Relaxed surfaces of Pb3O4 (Pbam)

Miller indices refer to the conventional cell with roughly a = 6.9 Å, b = 10.0 Å, c = 3.5 Å. A slab's termination, or an adsorbate's site, needn't be the most stable one. Unless it was free, the lattice is the bulk crystal's, which may come from another functional.

A (110) slab (16 O and 12 Pb atoms), relaxed in r2SCAN:
28
Lattice="3.4491 0 0 0 12.1351 0 0 0 23.9929" pbc="T T F"
O 0 8.937 7.247
Pb 1.725 10.408 7.442
Pb 1.725 4.44 7.477
O 1.725 2.059 7.788
O 1.725 6.532 8.779
O 0 4.067 8.913
Pb 0 1.862 9.117
Pb 0 7.908 9.102
O 0 11.828 9.367
O 1.725 9.325 9.481
O 1.725 1.713 10.577
Pb 1.725 11.465 10.888
Pb 1.725 5.465 10.992
O 0 7.01 11.062
O 0 0.761 12.931
Pb 1.725 2.307 13.001
Pb 1.725 8.442 13.105
O 1.725 6.058 13.416
O 1.725 10.581 14.512
O 0 8.079 14.626
Pb 0 5.91 14.876
Pb 0 11.999 14.891
O 0 3.704 15.08
O 1.725 1.239 15.214
O 1.725 5.712 16.205
Pb 1.725 3.331 16.516
Pb 1.725 9.499 16.551
O 0 10.97 16.746

A (210) slab (32 O and 24 Pb atoms), relaxed in r2SCAN with the first 25 atoms held:
56
Lattice="3.4491 0 0 0 21.0738 0 0 0 28.8356" pbc="T T F"
O 0 6.001 11.463
O 0 0.845 11.783
Pb 0 8.134 11.817
O 0 15.424 11.852
O 0 10.267 12.172
Pb 1.725 16.87 12.396
O 1.725 12.752 12.736
Pb 1.725 5.208 12.789
O 1.725 7.626 13.144
Pb 0 13.976 13.458
O 1.725 20.325 13.772
Pb 1.725 1.67 14.126
O 1.725 15.199 14.179
Pb 1.725 11.081 14.52
O 0 17.684 14.743
O 0 6.033 15.133
O 0 12.528 15.064
Pb 0 19.817 15.098
O 0 0.877 15.453
Pb 1.725 7.48 15.677
O 1.725 3.362 16.017
Pb 1.725 16.891 16.07
O 1.725 19.31 16.425
Pb 0 4.585 16.739
O 1.725 10.935 17.053
O 1.725 18.212 7.281
Pb 1.725 20.536 7.6
O 0 15.498 8.197
Pb 0 17.614 8.458
O 0 3.763 8.645
O 0 19.786 8.905
Pb 1.725 5.132 9.199
O 1.725 1.063 9.476
Pb 1.725 14.791 9.455
O 1.725 17.04 9.873
Pb 0 2.279 10.165
O 1.725 8.674 10.556
O 1.725 3.549 10.898
Pb 1.725 11 10.884
Pb 1.725 20.459 11.233
O 1.725 5.802 17.449
Pb 1.725 13.338 17.417
Pb 1.725 1.761 17.711
O 0 8.205 18.009
O 0 3.101 18.27
Pb 0 10.399 18.4
O 0 17.683 18.392
O 0 12.542 18.762
Pb 1.725 19.033 18.984
Pb 1.725 7.484 19.31
O 1.725 14.939 19.319
O 1.725 9.826 19.631
Pb 0 16.212 20.093
O 1.725 17.436 20.647
Pb 1.725 13.345 21.014
O 0 14.697 21.578

A (100) slab (16 O and 12 Pb atoms), relaxed in r2SCAN:
28
Lattice="3.4491 0 0 0 9.9472 0 0 0 27.0156" pbc="T T F"
O 0 3.079 7.336
O 1.725 5.935 7.333
Pb 1.725 2.004 8.3
Pb 0 4.993 8.258
Pb 1.725 8.014 8.385
O 1.725 4.008 9.419
O 0 6.906 9.384
O 0 1.881 10.717
O 1.725 9.008 10.665
Pb 1.725 3.077 11.729
Pb 1.725 6.841 11.823
Pb 0 9.93 11.752
O 1.725 0.89 12.842
O 0 8.037 12.797
O 0 3.063 14.218
O 1.725 5.864 14.174
Pb 1.725 1.868 15.193
Pb 0 4.956 15.263
Pb 1.725 8.051 15.286
O 0 6.855 16.298
O 1.725 4.035 16.35
O 0 1.932 17.632
O 1.725 8.982 17.597
Pb 1.725 3.041 18.631
Pb 1.725 6.978 18.716
Pb 0 0.019 18.758
O 1.725 0.961 19.683
O 0 8.052 19.68

A (120) slab (24 O and 18 Pb atoms), relaxed in r2SCAN with the first 24 atoms held:
42
Lattice="3.4491 0 0 0 17.0939 0 0 0 29.5463" pbc="T T F"
O 0 5.776 11.643
Pb 0 11.238 11.767
O 0 16.699 11.892
Pb 1.725 15.203 12.28
O 0 9.289 12.705
O 1.725 11.586 13.144
Pb 1.725 1.629 13.333
O 1.725 6.933 13.675
Pb 0 5.517 13.79
O 1.725 4.101 13.904
Pb 1.725 9.405 14.247
O 1.725 16.542 14.435
O 0 1.745 14.874
Pb 1.725 12.925 15.3
O 0 11.429 15.688
Pb 0 16.89 15.812
O 0 5.258 15.936
Pb 1.725 3.762 16.325
O 0 14.942 16.75
O 1.725 0.145 17.189
Pb 1.725 7.282 17.377
O 1.725 12.585 17.72
Pb 0 11.17 17.834
O 1.725 9.754 17.949
Pb 1.725 1.651 7.475
O 0 0.253 7.606
Pb 1.725 13.057 9.323
O 1.725 1.228 9.635
O 1.725 15.499 9.837
Pb 0 16.907 9.758
O 1.725 10.966 10.427
O 0 13.234 10.792
Pb 1.725 7.22 11.342
Pb 1.725 15.118 18.234
O 1.725 5.168 18.543
O 0 7.481 18.936
Pb 0 5.544 19.883
O 0 10.847 19.941
Pb 1.725 9.426 20.274
O 0 3.695 21.057
O 1.725 5.94 21.267
Pb 1.725 4.051 22.407
